Relaxed structures from a DFT study of the reaction OH* + aniline → NHPh* + H2O (surface group's replacement) on hydroxylated monoclinic HfO2(-111), with 2.3 terminal OH and 2.3 bridging OH per nm²

They can include metastable forms and reference structures, such as a clean host or a free molecule. Learned potentials proposed many of the starting structures, and made any amorphous part.

A slab (C6H17Hf36NO77), relaxed in r2SCAN+rVV10 with the first 45 atoms held:
137
Lattice="11.8704 0 0 -4.9449 11.0328 0 0 0 27.5" pbc="T T F"
H 5.751 0.775 6.004
H 0.148 4.439 6
H 6.411 8.122 6.001
O 6.536 0.742 6.556
O 0.933 4.409 6.553
O 7.196 8.091 6.554
H 7.313 2.317 6.789
H 1.708 5.995 6.787
H -3.897 9.674 6.787
O 7.827 3.063 7.194
O 2.221 6.74 7.193
O -3.384 10.418 7.194
O 10.59 0.437 7.717
O 4.985 4.115 7.717
O -0.62 7.793 7.717
O 4.18 0.523 7.891
O -1.425 4.201 7.891
O 4.84 7.878 7.891
O 1.743 1.992 8.309
Hf 9.5 2.307 8.263
O 8.008 5.67 8.308
Hf 3.895 5.984 8.263
O 2.403 9.348 8.307
Hf -1.71 9.662 8.263
Hf 6.26 0.164 8.485
O 8.253 0.694 8.528
Hf 3.756 2.563 8.468
Hf 0.655 3.841 8.484
O 2.648 4.372 8.528
Hf -1.849 6.241 8.467
Hf 6.92 7.519 8.484
O -2.957 8.05 8.527
Hf 4.416 9.918 8.467
Hf 0.508 0.409 8.787
Hf 6.774 4.087 8.787
Hf 1.168 7.764 8.787
O 5.817 2.115 9.188
O 0.213 5.793 9.187
O 6.478 9.47 9.187
O -0.555 2.245 9.378
O 5.71 5.923 9.378
O 0.105 9.6 9.378
O 8.502 3.201 9.728
O 2.897 6.879 9.728
O -2.708 10.556 9.728
O 3.697 2.769 10.429
O -1.898 6.435 10.431
O 4.358 10.119 10.442
O 6.617 0.14 10.795
O 1.009 3.833 10.783
O 7.271 7.525 10.804
O 0.201 0.288 10.939
O 6.465 3.981 10.948
O 0.863 7.655 10.938
Hf 5.5 1.985 11.29
Hf -0.1 5.649 11.297
Hf 6.131 9.335 11.288
Hf -0.271 2.278 11.544
O 4.229 0.41 11.593
O -1.378 4.087 11.611
Hf 5.994 5.968 11.613
O 4.878 7.771 11.614
Hf 0.385 9.626 11.555
O 9.628 1.665 11.683
Hf 8.51 3.488 11.75
O 4.028 5.364 11.706
O -1.606 9.038 11.673
Hf -2.683 10.88 11.727
Hf 2.912 7.175 11.768
Hf 8.354 0.116 12.003
Hf 2.754 3.8 11.983
Hf -2.836 7.444 11.962
O 1.761 1.802 12.325
O 8.052 5.466 12.328
O 2.41 9.152 12.365
O 7.233 1.952 12.497
O 1.641 5.638 12.506
O -3.984 9.318 12.542
O 4.53 2.976 12.83
O -1.044 6.682 12.842
O 5.217 10.312 12.886
O -0.288 2.528 13.568
O 6.044 6.283 13.631
O 0.319 9.836 13.603
O 8.801 3.521 13.916
O -2.382 10.91 13.863
O 3.191 7.243 13.972
O 2.38 3.634 14.062
O -3.16 7.333 14.055
O 3.052 11.025 14.078
Hf 1.471 1.707 14.5
Hf 7.727 5.341 14.484
Hf 2.124 9.033 14.511
Hf -3.622 9.311 14.6
O -0.016 5.07 14.705
O 5.586 1.352 14.753
Hf 7.593 1.923 14.821
Hf 4.474 3.199 14.787
Hf 2.007 5.607 14.816
Hf -1.115 6.865 14.81
Hf 5.165 10.6 14.846
O 0.287 0.099 14.999
Hf -1.257 3.471 15.035
O 6.498 3.739 14.975
O 0.868 7.455 15.038
O 6.351 8.794 15.086
Hf -0.627 10.829 15.057
O 4.071 5.17 15.194
Hf 4.96 7.181 15.26
O 9.673 1.55 15.363
O -1.759 8.971 15.5
O 3.91 9.115 15.542
O 3.248 1.645 15.58
O -2.332 5.331 15.566
O 0.414 2.717 16.086
O 6.795 6.315 16.074
O 1.051 10.055 16.129
H 0.937 3.469 16.489
H 1.598 10.755 16.541
O 1.7 4.952 16.696
O 7.404 1.531 16.791
H 6.905 6.17 17.016
H 5.507 4.619 17.206
H 6.643 1.84 17.289
N 4.284 7.02 17.256
H 2.409 4.964 17.351
H 3.83 7.866 17.583
C 4.889 4.795 18.078
C 4.222 6.035 18.217
H 5.314 2.875 18.927
C 4.778 3.811 19.054
C 3.451 6.214 19.386
H 2.92 7.151 19.516
C 4.007 4.006 20.192
C 3.347 5.222 20.346
H 3.924 3.232 20.943
H 2.739 5.4 21.225

A slab (C6H17Hf36NO77), relaxed in r2SCAN+rVV10 with the first 45 atoms held:
137
Lattice="11.8704 0 0 -4.9449 11.0328 0 0 0 27.5" pbc="T T F"
H 5.751 0.775 6.004
H 0.148 4.439 6
H 6.411 8.122 6.001
O 6.536 0.742 6.556
O 0.933 4.409 6.553
O 7.196 8.091 6.554
H 7.313 2.317 6.789
H 1.708 5.995 6.787
H -3.897 9.674 6.787
O 7.827 3.063 7.194
O 2.221 6.74 7.193
O -3.384 10.418 7.194
O 10.59 0.437 7.717
O 4.985 4.115 7.717
O -0.62 7.793 7.717
O 4.18 0.523 7.891
O -1.425 4.201 7.891
O 4.84 7.878 7.891
O 1.743 1.992 8.309
Hf 9.5 2.307 8.263
O 8.008 5.67 8.308
Hf 3.895 5.984 8.263
O 2.403 9.348 8.307
Hf -1.71 9.662 8.263
Hf 6.26 0.164 8.485
O 8.253 0.694 8.528
Hf 3.756 2.563 8.468
Hf 0.655 3.841 8.484
O 2.648 4.372 8.528
Hf -1.849 6.241 8.467
Hf 6.92 7.519 8.484
O -2.957 8.05 8.527
Hf 4.416 9.918 8.467
Hf 0.508 0.409 8.787
Hf 6.774 4.087 8.787
Hf 1.168 7.764 8.787
O 5.817 2.116 9.188
O 0.213 5.793 9.187
O 6.478 9.47 9.187
O -0.556 2.245 9.378
O 5.71 5.923 9.378
O 0.104 9.6 9.378
O 8.502 3.201 9.728
O 2.897 6.879 9.728
O -2.708 10.556 9.728
O 3.703 2.77 10.434
O -1.905 6.454 10.434
O 4.361 10.128 10.438
O 6.619 0.146 10.793
O 1.009 3.829 10.781
O 7.273 7.506 10.792
O 0.204 0.3 10.942
O 6.473 3.977 10.94
O 0.865 7.656 10.939
Hf 5.495 1.976 11.297
Hf -0.116 5.656 11.293
Hf 6.146 9.337 11.307
Hf -0.266 2.28 11.542
Hf 5.997 5.958 11.546
O 4.227 0.413 11.606
O -1.385 4.092 11.595
O 4.882 7.766 11.608
Hf 0.394 9.635 11.55
O 9.632 1.676 11.694
Hf 8.514 3.491 11.747
O 4.022 5.361 11.677
O -1.584 9.037 11.682
Hf -2.697 10.851 11.748
Hf 2.904 7.173 11.753
Hf 8.37 0.108 12.003
Hf 2.758 3.802 11.979
Hf -2.852 7.477 11.991
O 1.777 1.8 12.343
O 8.038 5.472 12.35
O 2.426 9.147 12.363
O 7.241 1.947 12.51
O 1.627 5.629 12.503
O -3.971 9.31 12.505
O 4.552 3.007 12.845
O -1.063 6.675 12.85
O 5.19 10.317 12.876
O -0.259 2.591 13.562
O 5.993 6.232 13.579
O 0.377 9.896 13.584
O 8.811 3.531 13.913
O 3.203 7.19 13.918
O -2.372 10.893 13.912
O 2.437 3.671 14.078
O -3.192 7.341 14.099
O 3.086 11.011 14.105
Hf 1.486 1.697 14.484
Hf 7.747 5.353 14.489
Hf 2.128 9.032 14.514
O 5.593 1.393 14.739
O 0.237 0.124 14.832
Hf 7.592 1.929 14.797
Hf 4.498 3.215 14.808
O -0.002 5.074 14.767
Hf 1.989 5.605 14.813
Hf -1.111 6.888 14.812
O 6.283 8.749 14.824
Hf -3.597 9.32 14.792
Hf 5.15 10.563 14.865
Hf -1.255 3.472 15.032
O 6.512 3.774 14.99
Hf 5.001 7.151 15.047
O 0.905 7.448 15.007
Hf -0.594 10.828 15.053
O 9.663 1.584 15.401
O 4.071 5.252 15.421
O -1.558 8.899 15.395
O 3.266 1.674 15.573
O -2.345 5.341 15.575
O 3.91 8.988 15.564
O 0.418 2.687 16.097
O 6.699 6.351 16.103
O 1.078 10.063 16.107
H 0.937 3.428 16.508
H 7.223 7.071 16.492
H 1.593 10.819 16.499
O 7.286 1.338 16.722
O 1.716 4.992 16.736
N -3.829 9.178 16.91
H 11.646 0.436 17.112
H 8.083 1.24 17.247
H 2.513 4.951 17.271
H -3.115 8.684 17.433
C 6.219 10.633 17.604
C 6.884 9.391 17.66
H 9.561 0.811 18.319
C 5.041 10.845 18.317
C 6.315 8.395 18.475
H 6.816 7.438 18.573
C 4.463 9.835 19.072
C 5.123 8.613 19.153
H 3.539 10.002 19.609
H 4.708 7.816 19.761

A slab (C6H17Hf36NO77), relaxed in r2SCAN+rVV10 with the first 45 atoms held:
137
Lattice="11.8704 0 0 -4.9449 11.0328 0 0 0 27.5" pbc="T T F"
H 5.751 0.775 6.004
H 0.148 4.439 6
H 6.411 8.122 6.001
O 6.536 0.742 6.556
O 0.933 4.409 6.553
O 7.196 8.091 6.554
H 7.313 2.317 6.789
H 1.708 5.995 6.787
H -3.897 9.674 6.787
O 7.827 3.063 7.194
O 2.221 6.74 7.193
O -3.384 10.418 7.194
O 10.59 0.437 7.717
O 4.985 4.115 7.717
O -0.62 7.793 7.717
O 4.18 0.523 7.891
O -1.425 4.201 7.891
O 4.84 7.878 7.891
O 1.743 1.992 8.309
Hf 9.5 2.307 8.263
O 8.008 5.67 8.308
Hf 3.895 5.984 8.263
O 2.403 9.348 8.307
Hf -1.71 9.662 8.263
Hf 6.26 0.164 8.485
O 8.253 0.694 8.528
Hf 3.756 2.563 8.468
Hf 0.655 3.841 8.484
O 2.648 4.372 8.528
Hf -1.849 6.241 8.467
Hf 6.92 7.519 8.484
O -2.957 8.05 8.527
Hf 4.416 9.918 8.467
Hf 0.508 0.409 8.787
Hf 6.774 4.087 8.787
Hf 1.168 7.764 8.787
O 5.817 2.116 9.188
O 0.213 5.793 9.187
O 6.478 9.47 9.187
O -0.556 2.245 9.378
O 5.71 5.923 9.378
O 0.104 9.6 9.378
O 8.502 3.201 9.728
O 2.897 6.879 9.728
O -2.708 10.556 9.728
O 3.696 2.77 10.431
O -1.898 6.431 10.431
O 4.358 10.114 10.44
O 6.614 0.141 10.793
O 1.009 3.833 10.786
O 7.271 7.523 10.804
O 0.201 0.288 10.938
O 6.465 3.98 10.949
O 0.862 7.655 10.939
Hf 5.496 1.986 11.292
Hf -0.099 5.649 11.297
Hf 6.133 9.333 11.287
Hf -0.27 2.276 11.543
O 4.227 0.41 11.594
O -1.376 4.086 11.618
Hf 5.992 5.967 11.612
O 4.878 7.772 11.616
Hf 0.384 9.626 11.556
O 9.627 1.664 11.674
Hf 8.511 3.486 11.748
O 4.027 5.366 11.707
O -1.607 9.037 11.671
Hf -2.684 10.88 11.727
Hf 2.911 7.178 11.769
Hf 8.354 0.114 11.994
Hf 2.756 3.8 11.989
Hf -2.835 7.444 11.96
O 1.758 1.803 12.327
O 8.053 5.463 12.328
O 2.407 9.155 12.365
O 7.234 1.95 12.494
O 1.642 5.64 12.509
O -3.985 9.316 12.541
O 4.53 2.98 12.837
O -1.044 6.684 12.84
O 5.223 10.316 12.884
O -0.303 2.503 13.573
O 6.043 6.282 13.63
O 0.314 9.836 13.602
O 8.802 3.507 13.913
O -2.39 10.907 13.863
O 3.187 7.252 13.974
O 2.373 3.63 14.065
O -3.161 7.332 14.052
O 3.067 11.029 14.065
Hf 1.471 1.704 14.502
Hf 7.726 5.339 14.48
Hf 2.114 9.041 14.519
Hf -3.625 9.311 14.598
O 5.585 1.349 14.73
O -0.02 5.068 14.696
Hf 7.574 1.914 14.807
Hf 4.474 3.196 14.8
Hf 2.005 5.609 14.811
Hf -1.118 6.865 14.808
Hf 5.162 10.604 14.843
O 0.282 0.099 15.012
Hf -1.257 3.472 15.03
O 6.502 3.738 14.981
O 0.864 7.455 15.037
O 6.341 8.799 15.075
Hf -0.628 10.827 15.064
O 4.068 5.172 15.173
Hf 4.957 7.183 15.255
O 9.651 1.563 15.43
O -1.765 8.967 15.498
O 3.908 9.124 15.549
O 3.247 1.639 15.579
O -2.335 5.327 15.565
O 0.411 2.719 16.086
O 6.802 6.327 16.065
O 1.038 10.058 16.121
H 0.936 3.474 16.484
H 1.55 10.808 16.523
O 7.274 1.344 16.742
O 1.691 4.955 16.69
H 6.908 6.176 17.006
H 5.549 4.607 17.135
H 8.06 1.306 17.292
N 4.292 6.991 17.252
H 2.387 4.973 17.358
H 3.829 7.822 17.603
C 4.911 4.743 17.998
C 4.231 5.97 18.179
H 5.336 2.788 18.742
C 4.793 3.711 18.922
C 3.446 6.094 19.344
H 2.904 7.021 19.508
C 4.001 3.852 20.055
C 3.335 5.058 20.257
H 3.906 3.044 20.768
H 2.713 5.192 21.134
